Relaxed structures: Fm-3m Au(111) on R-3c NaNO3(0001)

6 cells of Au(111) on 2 of NaNO3(0001), with [1-21] along [11-20]; the film is strained by +0.0% and +0.0% in the plane and +0.0% along its normal. The learned potential PET-MAD placed the film on the substrate, for up to three pairs of terminations. DFT then relaxed up to 6 Å on each side of the interface, with the rest of the substrate held and the rest of the film rigid, and the same atoms of each slab alone.

The interface (Au30N14Na14O42), relaxed in r2SCAN+rVV10:
100
Lattice="-2.5172 4.36 0 -7.5517 -4.36 0 0 0 44.8" pbc="T T F"
O -6.34 1.615 7.035
O -7.873 0.076 7.072
N -7.545 1.285 7.102
O -5.918 -2.201 7.228
Na -5.25 -0.158 8.114
Na -7.328 -4.159 8.315
O -1.889 -0.343 9.263
N -2.515 -1.42 9.435
O -4.422 1.851 9.423
O -8.812 -1.461 9.596
O -3.748 -1.386 9.62
N -7.57 -1.437 9.757
O -6.958 -0.352 9.787
O -6.947 -2.512 9.887
Na -2.553 1.396 10.88
Na -4.976 -2.838 11.06
O -3.165 3.265 12.237
O -8.849 0.004 12.339
O -3.755 -0.011 12.322
N -0.03 -0.007 12.309
O -5.608 1.104 12.343
O -5.645 -1.057 12.416
N -5.005 0.012 12.366
O -0.669 1.066 12.354
Na -7.552 -1.453 13.709
Na -2.517 -1.453 13.709
O -6.293 -2.907 15.039
N -5.035 -2.907 15.039
O -4.405 -1.817 15.039
O -6.923 0.364 15.039
O -1.888 0.364 15.039
O -3.776 1.453 15.039
N -2.517 1.453 15.039
O -1.888 2.543 15.039
Na -5.035 0 16.369
Na 0 0 16.369
O -8.181 -2.543 17.698
N -7.552 -1.453 17.698
O -6.293 -1.453 17.698
N -2.517 -1.453 17.698
O -8.181 -0.364 17.698
O -3.146 -0.364 17.698
O -5.664 1.817 17.698
O -3.776 2.907 17.698
Na -5.035 -2.907 19.028
Na -2.517 1.453 19.028
O -6.971 -3.27 20.315
O -4.379 -1.104 20.404
O -6.233 0.023 20.393
N -4.984 -0.009 20.444
O -1.279 -0.022 20.384
N -0.027 -0.002 20.361
O -1.903 3.284 20.386
O -4.331 1.057 20.543
Na -7.551 -1.449 21.686
Na -2.498 -1.438 21.831
O -8.214 0.445 22.923
N -5.035 -2.864 23.036
O -5.609 -1.752 22.985
O -1.253 1.411 22.988
N -2.475 1.381 23.232
O -6.307 1.453 23.194
O -3.154 2.429 23.241
O -3.023 0.274 23.48
Na -5.084 -0.067 24.539
Na -10.019 0.017 24.464
O -6.762 -2.411 25.513
O -8.816 -1.693 25.508
N -7.581 -1.46 25.479
O -7.168 -0.276 25.515
Au -4.218 -1.424 28.132
Au -1.735 -0.005 28.131
Au -4.238 1.458 28.101
Au -6.732 -2.932 28.212
Au -6.719 0.037 28.202
Au -1.762 2.894 28.202
Au -5.894 -1.46 30.536
Au -8.413 -0.024 30.543
Au -3.396 0.01 30.54
Au -0.875 1.435 30.536
Au -5.902 1.464 30.544
Au -3.405 2.902 30.544
Au -5.074 -2.901 32.897
Au -7.591 -1.447 32.897
Au -2.556 -1.447 32.897
Au -5.074 0.006 32.897
Au -0.039 0.006 32.897
Au -2.556 1.459 32.897
Au -6.755 -2.897 35.268
Au -4.238 -1.444 35.268
Au -6.755 0.01 35.268
Au -1.72 0.01 35.268
Au -4.238 1.463 35.268
Au -1.72 2.916 35.268
Au -5.914 -1.442 37.696
Au -8.432 0.011 37.696
Au -3.397 0.011 37.696
Au -5.914 1.464 37.696
Au -0.88 1.464 37.696
Au -3.397 2.917 37.696

The strained slab of Fm-3m Au(111) alone (Au30), relaxed in r2SCAN+rVV10:
30
Lattice="-2.5172 4.36 0 -7.5517 -4.36 0 0 0 23.04" pbc="T T F"
Au -6.746 -2.906 6.796
Au -4.229 -1.453 6.796
Au -6.746 0.001 6.796
Au -1.712 0 6.796
Au -4.229 1.454 6.796
Au -1.711 2.907 6.796
Au -5.903 -1.457 9.173
Au -8.421 -0.004 9.173
Au -3.386 -0.004 9.173
Au -5.904 1.449 9.173
Au -0.869 1.449 9.173
Au -3.386 2.902 9.173
Au -5.069 -2.901 11.527
Au -7.587 -1.448 11.527
Au -2.552 -1.448 11.527
Au -5.069 0.005 11.527
Au -0.035 0.005 11.527
Au -2.552 1.459 11.527
Au -6.751 -2.897 13.898
Au -4.234 -1.444 13.898
Au -6.751 0.009 13.898
Au -1.716 0.009 13.898
Au -4.234 1.463 13.898
Au -1.716 2.916 13.898
Au -5.91 -1.443 16.326
Au -8.427 0.01 16.326
Au -3.393 0.01 16.326
Au -5.91 1.464 16.326
Au -0.876 1.464 16.326
Au -3.393 2.917 16.326
